Relaxed structures from a DFT study of H on N's site at the threading mixed (a+c) dislocation in GaN (P63mc)

They can include metastable forms and reference structures, such as a clean host or a free molecule. Learned potentials proposed many of the starting structures, and made any amorphous part.

The defect in the dipole's cell (Ga336HN335, charge +1, net moment 1 μB), relaxed in r2SCAN:
672
Lattice="19.2073 -19.3712 2.4399 18.9034 19.3712 -3.2153 0 0 10.3674" pbc="T T T"
N 21.721 9.213 -1.773
N 16.982 11.979 -1.835
N 23.349 11.995 -1.791
N 20.188 11.979 -1.743
N 15.519 14.821 -1.749
N 18.752 14.761 -1.632
N 21.937 14.762 -1.625
Ga 28.037 7.461 -1.518
Ga 13.7 10.139 -1.511
Ga 15.305 7.278 -1.363
Ga 26.454 10.17 -1.378
N 20.636 17.534 -1.417
N 17.459 17.561 -1.419
Ga 16.912 10.104 -1.251
Ga 15.375 12.926 -1.268
Ga 24.914 7.428 -1.21
Ga 23.307 10.16 -1.179
Ga 24.947 12.92 -1.185
Ga 26.615 4.719 -1.143
Ga 18.555 7.343 -1.133
Ga 21.761 7.388 -1.087
Ga 20.127 10.128 -1.138
Ga 18.596 12.891 -1.104
Ga 21.789 12.906 -1.08
Ga 17.177 15.685 -0.967
Ga 20.333 4.612 -0.917
Ga 23.506 4.652 -0.95
Ga 20.378 15.669 -0.921
Ga 28.58 2.076 -0.807
Ga 25.445 1.921 -0.719
Ga 19.089 18.446 -0.698
Ga 35.337 0.958 -0.622
Ga 32.212 1.201 -0.603
Ga 19.135 1.823 -0.63
Ga 22.292 1.87 -0.646
Ga 27.334 -0.804 -0.411
N 32.55 4.757 -0.393
Ga 24.199 -0.88 -0.347
N 7.08 4.647 -0.272
Ga 12.85 0.539 -0.127
Ga 34.159 3.758 -0.121
N 10.356 4.579 -0.101
Ga 26.207 -3.616 0.007
Ga 9.883 0.844 0.034
Ga 6.733 0.916 0.044
N 8.865 7.404 -0.048
Ga 3.57 0.921 0.058
N 10.531 10.214 0.129
Ga 29.56 -3.639 0.217
N 12.123 7.323 0.242
N 31.459 -4.441 0.309
Ga 16.792 -3.8 0.31
Ga 5.444 3.699 0.269
Ga 8.655 3.667 0.339
N 29.555 4.797 0.258
Ga 28.038 -6.379 0.373
N 13.727 4.403 0.419
N 27.981 7.474 0.419
Ga 7.212 6.474 0.463
N 13.735 10.162 0.461
Ga 11.929 3.575 0.567
N 15.335 7.274 0.609
N 26.41 10.187 0.566
N 12.207 -4.77 0.72
Ga 31.182 4.065 0.72
Ga 10.43 6.414 0.656
N 24.894 7.42 0.735
N 16.928 10.112 0.714
N 15.394 12.949 0.699
Ga 15.401 -6.589 0.826
Ga 31.334 -6.333 0.829
N 26.594 4.692 0.798
N 18.571 7.326 0.83
N 20.123 10.132 0.818
N 23.284 10.168 0.77
N 24.901 12.95 0.763
N 10.648 -7.435 0.876
N 17.128 4.5 0.93
Ga 29.607 6.613 0.87
N 21.762 7.375 0.867
Ga 12.088 9.2 0.899
N 18.587 12.911 0.855
N 21.76 12.929 0.873
N 33.481 -1.703 1.017
N 20.36 4.58 1.043
N 23.519 4.627 1
Ga 13.677 6.285 1.036
N 17.152 15.717 0.995
N 20.337 15.703 1.035
N 28.64 2.008 1.132
Ga 28.021 9.281 1.05
Ga 13.726 12.023 1.135
N 7.557 -7.383 1.231
Ga 13.849 -4.06 1.18
N 25.481 1.886 1.237
Ga 15.292 9.16 1.216
Ga 12.281 -6.581 1.327
N 9.23 -4.663 1.263
Ga 33.124 -3.595 1.296
N 30.278 -0.558 1.336
N 35.342 1.014 1.339
N 32.222 1.311 1.322
N 16.008 1.638 1.349
N 19.163 1.779 1.329
N 22.324 1.837 1.31
Ga 26.502 6.538 1.3
Ga 24.884 9.253 1.335
N 19.045 18.488 1.255
Ga 28.187 3.836 1.391
Ga 16.958 6.393 1.413
Ga 18.523 9.192 1.418
Ga 16.957 11.967 1.383
Ga 23.35 11.994 1.443
Ga 10.697 -9.235 1.49
N 6.168 -4.604 1.497
N 27.331 -0.827 1.526
Ga 20.193 6.448 1.549
Ga 23.372 6.484 1.511
Ga 21.725 9.225 1.457
Ga 20.173 11.972 1.483
Ga 15.49 14.777 1.452
N 11.202 -1.982 1.56
N 21.07 -0.964 1.649
N 24.222 -0.916 1.606
Ga 15.594 3.511 1.583
Ga 18.726 14.738 1.587
Ga 21.917 14.746 1.604
N 8.06 -1.845 1.684
N 14.76 -1.367 1.699
N 17.897 -1.058 1.715
Ga 18.805 3.651 1.74
Ga 25.127 3.743 1.662
Ga 9.17 -6.5 1.774
Ga 10.834 -3.82 1.845
N 4.9 -1.829 1.765
Ga 35.138 -0.878 1.757
Ga 32.097 -0.63 1.846
N 12.831 0.572 1.802
Ga 21.991 3.701 1.758
N 34.135 3.846 1.813
Ga 17.438 17.526 1.803
Ga 20.61 17.512 1.809
N 23.023 -3.708 1.931
Ga 27.13 1.05 1.947
N 19.87 -3.751 2.011
N 26.222 -3.662 1.96
N 3.593 0.945 2.013
N 6.757 0.944 1.999
N 9.897 0.887 1.986
Ga 23.954 0.96 2.022
Ga 30.334 1.413 1.977
N 23.067 -14.722 2.128
Ga 7.773 -3.704 2.133
N 29.445 -3.53 2.119
Ga 17.664 0.83 2.098
Ga 20.796 0.912 2.066
Ga 33.833 1.994 2.136
N 19.893 -14.726 2.192
N 21.625 -6.489 2.182
N 24.821 -6.454 2.167
N 16.771 -3.884 2.247
Ga 28.982 -1.658 2.223
Ga 14.653 0.577 2.247
N 5.47 3.724 2.227
N 21.628 -11.981 2.27
N 24.83 -11.961 2.258
N 23.272 -9.222 2.261
N 26.494 -9.184 2.331
N 28.066 -6.381 2.341
Ga 4.641 -3.689 2.26
Ga 25.853 -1.778 2.332
N 8.686 3.705 2.302
N 16.765 -14.675 2.377
N 18.468 -11.978 2.426
N 20.093 -9.251 2.354
N 18.475 -6.542 2.365
Ga 19.545 -1.885 2.429
Ga 22.698 -1.836 2.364
Ga 12.876 -1.396 2.402
Ga 9.707 -0.999 2.385
N 7.236 6.496 2.423
Ga 19.609 -18.456 2.532
Ga 16.386 -2.038 2.526
Ga 3.353 -0.922 2.497
Ga 6.524 -0.927 2.455
N 11.961 3.601 2.525
N 31.071 3.769 2.537
N 16.937 -9.263 2.611
Ga 24.654 -4.578 2.649
N 10.465 6.437 2.623
Ga 21.475 -15.685 2.727
N 15.33 -11.947 2.741
Ga 21.484 -4.623 2.679
Ga 11.563 1.703 2.718
Ga 2.044 1.846 2.739
Ga 8.385 1.822 2.73
Ga 5.213 1.854 2.717
Ga 18.332 -15.685 2.836
Ga 23.239 -7.369 2.84
N 15.343 -6.564 2.764
N 31.368 -6.322 2.8
Ga 18.386 -4.686 2.849
Ga 27.915 -4.47 2.773
N 29.546 6.554 2.805
Ga 20.062 -12.923 2.939
Ga 23.225 -12.904 2.856
Ga 21.699 -10.154 2.936
Ga 24.879 -10.118 2.916
Ga 20.089 -7.414 2.944
Ga 26.447 -7.314 2.907
Ga 7.1 4.619 2.949
Ga 32.681 4.696 2.851
N 12.119 9.204 2.872
N 13.789 -9.243 3.002
N 13.731 -3.781 2.999
N 13.735 6.299 3.014
N 27.973 9.251 2.99
Ga 18.553 -10.17 3.111
Ga 28.089 -10.108 3.054
Ga 10.36 4.535 3.111
N 13.721 12.075 3.1
Ga 16.935 -12.898 3.169
N 12.204 -11.898 3.187
Ga 16.97 -7.444 3.227
Ga 29.685 -7.276 3.186
N 26.451 6.492 3.244
Ga 8.853 7.387 3.168
N 15.315 9.169 3.186
N 12.219 -6.527 3.266
Ga 15.319 -4.725 3.323
N 33.136 -3.569 3.273
N 28.099 3.742 3.329
N 24.858 9.235 3.282
Ga 10.492 10.202 3.343
N 16.969 11.987 3.349
Ga 15.415 -10.148 3.437
N 10.641 -9.206 3.431
N 16.982 6.377 3.378
N 18.534 9.19 3.378
N 21.719 9.214 3.41
N 20.183 11.981 3.44
N 23.347 11.996 3.393
N 15.494 14.83 3.423
Ga 31.452 -4.5 3.516
N 15.537 3.52 3.524
Ga 29.687 4.762 3.478
N 20.184 6.425 3.505
N 23.34 6.452 3.461
Ga 12.082 7.299 3.451
N 18.747 14.761 3.548
Ga 13.827 -12.812 3.578
N 25.066 3.693 3.608
N 21.935 14.762 3.558
Ga 13.843 -7.445 3.662
N 9.11 -6.461 3.717
N 35.105 -0.835 3.708
N 18.766 3.62 3.699
N 21.945 3.659 3.711
Ga 13.759 4.417 3.653
Ga 28.039 7.462 3.661
Ga 13.687 10.159 3.669
N 10.739 -3.738 3.78
N 32.085 -0.608 3.773
Ga 15.301 7.285 3.819
Ga 26.453 10.171 3.805
N 20.638 17.534 3.765
N 17.465 17.562 3.763
Ga 12.269 -10.105 3.859
N 27.073 1.014 3.909
N 30.275 1.303 3.925
Ga 16.906 10.11 3.932
Ga 15.358 12.936 3.918
Ga 12.354 -4.725 3.966
N 17.617 0.788 4.048
N 20.745 0.863 4.02
N 23.897 0.91 3.979
Ga 26.617 4.723 4.036
Ga 24.914 7.429 3.973
Ga 20.125 10.13 4.045
Ga 23.306 10.161 4.004
Ga 24.946 12.92 3.999
Ga 10.713 -7.413 4.12
N 7.706 -3.656 4.079
N 28.869 -1.69 4.145
N 33.81 2.067 4.092
Ga 17.082 4.552 4.142
Ga 18.552 7.346 4.051
Ga 21.76 7.39 4.097
Ga 18.591 12.892 4.08
Ga 21.787 12.906 4.104
N 4.587 -3.649 4.211
Ga 33.467 -1.754 4.243
N 14.615 0.549 4.179
Ga 23.504 4.656 4.233
Ga 17.183 15.69 4.217
N 22.646 -1.887 4.318
N 25.795 -1.827 4.289
N 12.823 -1.325 4.338
N 9.648 -0.948 4.345
Ga 20.332 4.614 4.267
Ga 20.378 15.67 4.262
N 19.494 -1.939 4.383
N 6.465 -0.88 4.41
Ga 28.606 2.087 4.366
N 19.626 -18.425 4.489
Ga 7.582 -7.381 4.472
Ga 9.259 -4.688 4.506
N 16.385 -2.116 4.477
N 3.3 -0.88 4.451
Ga 32.166 1.223 4.547
Ga 22.289 1.874 4.537
Ga 25.443 1.936 4.463
Ga 19.093 18.446 4.486
N 21.438 -4.663 4.631
N 24.634 -4.608 4.61
Ga 30.309 -0.586 4.59
Ga 35.327 0.953 4.556
Ga 15.983 1.713 4.572
Ga 19.134 1.825 4.554
N 21.493 -15.661 4.681
Ga 6.16 -4.619 4.732
N 11.5 1.787 4.676
N 1.992 1.887 4.693
N 5.167 1.895 4.672
N 8.345 1.871 4.687
N 18.338 -15.652 4.786
N 23.237 -12.885 4.811
N 23.227 -7.38 4.796
N 18.312 -4.743 4.794
N 27.927 -4.481 4.765
Ga 11.149 -2.07 4.794
Ga 24.188 -0.873 4.83
Ga 27.303 -0.755 4.763
N 32.605 4.818 4.784
N 20.057 -12.905 4.889
N 21.689 -10.149 4.887
N 24.892 -10.108 4.875
N 20.049 -7.432 4.892
N 26.466 -7.312 4.873
Ga 8.029 -1.879 4.911
Ga 14.731 -1.284 4.936
Ga 17.875 -0.995 4.937
Ga 21.041 -0.922 4.876
N 7.081 4.649 4.912
N 28.115 -10.102 5.02
Ga 4.872 -1.851 4.993
N 16.909 -12.873 5.111
N 18.521 -10.167 5.056
Ga 12.849 0.54 5.056
Ga 34.169 3.765 5.059
N 10.355 4.58 5.083
N 8.866 7.409 5.136
Ga 18.087 -17.517 5.246
N 16.905 -7.472 5.169
N 29.719 -7.279 5.158
Ga 19.856 -3.709 5.243
Ga 22.997 -3.67 5.154
Ga 26.194 -3.605 5.163
Ga 9.882 0.844 5.218
Ga 3.568 0.92 5.241
Ga 6.732 0.916 5.228
N 15.203 -4.814 5.26
Ga 29.453 -3.299 5.302
N 10.535 10.225 5.317
Ga 19.951 -14.76 5.425
Ga 23.106 -14.748 5.356
N 15.363 -10.16 5.377
Ga 21.625 -6.461 5.414
Ga 24.805 -6.419 5.391
N 31.193 -4.347 5.441
N 29.532 4.834 5.422
N 12.123 7.323 5.425
N 13.768 -12.838 5.516
Ga 21.663 -11.99 5.502
Ga 24.843 -11.968 5.483
Ga 23.28 -9.21 5.49
Ga 26.485 -9.172 5.548
Ga 28.046 -6.33 5.537
Ga 16.792 -3.799 5.493
Ga 5.445 3.699 5.452
Ga 8.654 3.668 5.523
Ga 16.855 -14.718 5.62
Ga 20.123 -9.241 5.591
N 13.77 -7.478 5.602
Ga 18.498 -6.51 5.605
N 13.726 4.403 5.601
Ga 7.214 6.476 5.647
N 27.974 7.487 5.602
N 13.747 10.148 5.64
Ga 18.527 -11.992 5.665
N 26.407 10.192 5.749
N 12.208 -10.133 5.798
Ga 11.928 3.575 5.75
Ga 31.196 4.207 5.824
Ga 10.43 6.415 5.839
N 15.338 7.269 5.791
Ga 16.99 -9.267 5.851
N 12.207 -4.768 5.903
N 24.893 7.422 5.919
N 16.932 10.109 5.897
N 15.41 12.948 5.885
N 24.901 12.951 5.947
Ga 15.408 -11.97 5.979
Ga 15.402 -6.587 6.009
Ga 31.271 -6.288 5.996
N 26.591 4.697 5.979
N 18.572 7.324 6.013
N 20.125 10.131 6.002
N 23.284 10.169 5.954
N 18.594 12.91 6.039
N 10.648 -7.432 6.059
N 17.129 4.498 6.113
Ga 29.599 6.641 6.051
N 21.763 7.375 6.05
Ga 12.094 9.2 6.081
N 21.763 12.929 6.057
Ga 13.85 -9.266 6.244
N 33.503 -1.662 6.201
N 20.361 4.579 6.226
N 23.519 4.627 6.184
Ga 13.678 6.283 6.219
Ga 28.019 9.291 6.234
N 17.184 15.719 6.176
N 20.348 15.704 6.217
N 28.711 2.015 6.329
Ga 13.747 12.004 6.311
Ga 12.277 -11.926 6.429
N 7.556 -7.382 6.414
N 9.23 -4.662 6.446
Ga 13.849 -4.058 6.363
N 30.393 -1.269 6.382
N 25.499 1.892 6.422
Ga 15.298 9.151 6.399
N 19.051 18.49 6.439
Ga 12.281 -6.579 6.51
Ga 33.179 -3.522 6.523
N 35.34 1.009 6.515
N 32.141 1.227 6.507
N 16.008 1.637 6.533
N 19.165 1.779 6.513
N 22.329 1.838 6.494
Ga 26.501 6.543 6.484
Ga 24.884 9.255 6.519
Ga 28.186 3.85 6.559
Ga 16.96 6.39 6.597
Ga 18.525 9.189 6.601
Ga 21.726 9.224 6.641
Ga 16.967 11.962 6.566
Ga 23.352 11.994 6.627
Ga 10.696 -9.233 6.672
N 6.167 -4.604 6.68
N 11.202 -1.982 6.744
N 27.318 -0.797 6.718
Ga 20.194 6.448 6.733
Ga 23.372 6.484 6.695
Ga 20.178 11.971 6.667
Ga 15.541 14.772 6.652
N 21.069 -0.962 6.832
N 24.216 -0.91 6.785
Ga 15.597 3.51 6.768
Ga 25.128 3.747 6.847
Ga 18.744 14.736 6.774
Ga 21.923 14.746 6.788
N 4.901 -1.829 6.949
N 8.06 -1.845 6.867
N 14.76 -1.367 6.882
N 17.897 -1.058 6.899
Ga 35.149 -0.874 6.945
Ga 18.807 3.65 6.924
Ga 21.992 3.702 6.942
Ga 9.169 -6.499 6.957
Ga 10.834 -3.819 7.029
N 12.831 0.572 6.986
N 34.115 3.809 6.994
Ga 17.447 17.527 6.99
Ga 20.614 17.512 6.994
N 23.02 -3.703 7.112
N 26.197 -3.645 7.133
Ga 32.034 -0.685 7.056
Ga 27.164 1.083 7.138
N 18.032 -17.468 7.201
N 19.87 -3.749 7.194
N 3.592 0.945 7.196
N 6.757 0.944 7.182
N 9.897 0.887 7.169
Ga 23.963 0.966 7.205
N 23.069 -14.72 7.312
Ga 7.772 -3.704 7.317
Ga 17.665 0.83 7.282
Ga 20.799 0.914 7.25
Ga 30.475 1.892 7.297
Ga 33.816 1.946 7.299
N 19.895 -14.726 7.375
N 24.834 -11.956 7.442
N 23.277 -9.219 7.444
N 21.629 -6.486 7.366
N 24.828 -6.445 7.352
N 16.771 -3.883 7.43
Ga 4.64 -3.689 7.443
Ga 28.903 -1.657 7.427
Ga 14.653 0.577 7.43
N 5.469 3.724 7.411
N 21.632 -11.979 7.454
N 20.097 -9.249 7.538
N 26.504 -9.172 7.512
N 18.479 -6.539 7.548
N 28.099 -6.337 7.508
Ga 22.694 -1.831 7.55
Ga 25.833 -1.757 7.518
N 8.685 3.704 7.485
N 16.777 -14.669 7.564
N 18.475 -11.975 7.61
Ga 19.544 -1.883 7.613
Ga 12.876 -1.396 7.586
Ga 9.707 -0.999 7.569
Ga 6.524 -0.927 7.638
N 31.044 3.778 7.64
N 7.236 6.496 7.607
Ga 19.605 -18.457 7.715
Ga 16.386 -2.037 7.71
Ga 3.354 -0.922 7.681
N 11.96 3.6 7.708
N 16.945 -9.255 7.794
Ga 24.634 -4.576 7.842
N 10.465 6.435 7.806
Ga 21.476 -15.685 7.911
N 15.35 -11.925 7.922
N 15.346 -6.561 7.947
Ga 21.481 -4.622 7.863
Ga 11.563 1.702 7.901
Ga 2.043 1.846 7.922
Ga 8.385 1.822 7.914
Ga 5.212 1.854 7.901
Ga 18.336 -15.686 8.02
Ga 23.227 -12.903 8.039
Ga 23.243 -7.367 8.024
N 31.428 -6.349 7.97
Ga 18.387 -4.684 8.033
Ga 27.816 -4.474 7.963
Ga 32.688 4.662 8.046
N 29.546 6.545 7.989
Ga 20.065 -12.923 8.123
Ga 21.702 -10.153 8.119
Ga 24.885 -10.112 8.099
Ga 20.092 -7.412 8.128
Ga 26.459 -7.305 8.085
Ga 7.1 4.619 8.133
N 12.125 9.197 8.054
Ga 28.095 -10.102 8.239
N 13.794 -9.237 8.185
N 13.731 -3.78 8.182
H 30.249 -3.823 8.195
N 13.737 6.296 8.198
N 27.974 9.249 8.175
Ga 18.556 -10.167 8.295
Ga 10.36 4.534 8.295
N 13.754 12.035 8.288
Ga 16.942 -12.894 8.353
N 12.211 -11.888 8.373
Ga 16.974 -7.439 8.411
Ga 29.73 -7.259 8.374
N 12.22 -6.525 8.45
N 26.452 6.488 8.428
Ga 8.854 7.385 8.352
N 15.324 9.157 8.371
Ga 15.32 -4.722 8.506
N 33.235 -3.552 8.466
N 28.099 3.739 8.505
N 24.859 9.233 8.465
Ga 10.501 10.195 8.524
Ga 15.424 -10.134 8.621
N 10.641 -9.202 8.614
N 16.985 6.373 8.562
N 23.342 6.449 8.645
Ga 12.083 7.295 8.635
N 18.539 9.186 8.562
Ga 31.578 -4.527 8.748
N 15.538 3.518 8.708
Ga 29.67 4.773 8.696
N 20.186 6.423 8.689
Ga 13.852 -12.768 8.766
Ga 13.845 -7.44 8.845
N 25.068 3.685 8.793
Ga 13.76 4.415 8.837
N 9.11 -6.459 8.901
N 35.114 -0.828 8.898
N 18.768 3.618 8.883
N 21.946 3.656 8.895
Ga 12.271 -10.095 9.041
N 10.74 -3.737 8.964
N 32.074 -0.616 8.983
Ga 12.354 -4.724 9.149
N 27.077 0.985 9.09
N 30.291 1.347 9.118
N 17.618 0.787 9.231
N 20.747 0.861 9.203
N 23.899 0.902 9.161
N 33.822 2.059 9.25
Ga 10.714 -7.409 9.304
N 7.707 -3.655 9.263
N 28.939 -1.787 9.345
Ga 17.084 4.55 9.327
N 4.591 -3.648 9.394
Ga 33.483 -1.759 9.426
N 14.616 0.548 9.363
N 22.653 -1.889 9.503
N 25.808 -1.842 9.469
N 12.824 -1.325 9.521
N 9.648 -0.947 9.528
N 19.497 -1.941 9.568
N 3.303 -0.88 9.635
N 6.467 -0.879 9.594
N 19.623 -18.425 9.672
Ga 7.582 -7.378 9.656
Ga 9.26 -4.686 9.69
N 16.385 -2.117 9.661
N 21.441 -4.664 9.815
N 24.643 -4.611 9.798
Ga 30.298 -0.561 9.777
Ga 15.984 1.712 9.756
N 21.49 -15.661 9.865
Ga 6.163 -4.618 9.916
N 27.933 -4.531 9.912
N 11.501 1.786 9.859
N 1.995 1.887 9.876
N 5.168 1.895 9.855
N 8.346 1.871 9.87
N 18.332 -15.655 9.97
N 23.235 -12.887 9.994
N 23.226 -7.382 9.978
N 26.465 -7.327 10.048
N 18.312 -4.745 9.978
Ga 11.15 -2.069 9.978
N 20.053 -12.907 10.073
N 21.687 -10.151 10.071
N 24.89 -10.112 10.057
N 20.047 -7.434 10.075
Ga 8.03 -1.879 10.095
Ga 14.732 -1.285 10.12
Ga 17.876 -0.997 10.122
Ga 21.045 -0.924 10.061
N 18.516 -10.173 10.241
N 28.118 -10.102 10.205
Ga 4.874 -1.851 10.177
N 16.899 -12.886 10.296
N 29.743 -7.272 10.347
Ga 23.001 -3.673 10.343
Ga 18.084 -17.518 10.431
N 16.902 -7.478 10.354
N 15.203 -4.816 10.444
Ga 19.856 -3.711 10.428
Ga 23.104 -14.749 10.54
Ga 19.947 -14.762 10.61
N 15.357 -10.172 10.563
Ga 21.624 -6.463 10.598
Ga 24.805 -6.426 10.577
N 13.756 -12.871 10.706
Ga 21.66 -11.992 10.686
Ga 24.841 -11.971 10.667
Ga 23.278 -9.213 10.674
Ga 26.481 -9.184 10.735
Ga 16.841 -14.735 10.801
Ga 18.52 -12 10.848
Ga 20.119 -9.244 10.774
N 13.769 -7.482 10.786
Ga 18.497 -6.514 10.789
N 12.208 -10.139 10.981
Ga 16.986 -9.273 11.037
Ga 15.4 -11.984 11.169
Ga 13.848 -9.269 11.43
Ga 12.276 -11.929 11.617
N 18.038 -17.467 12.385
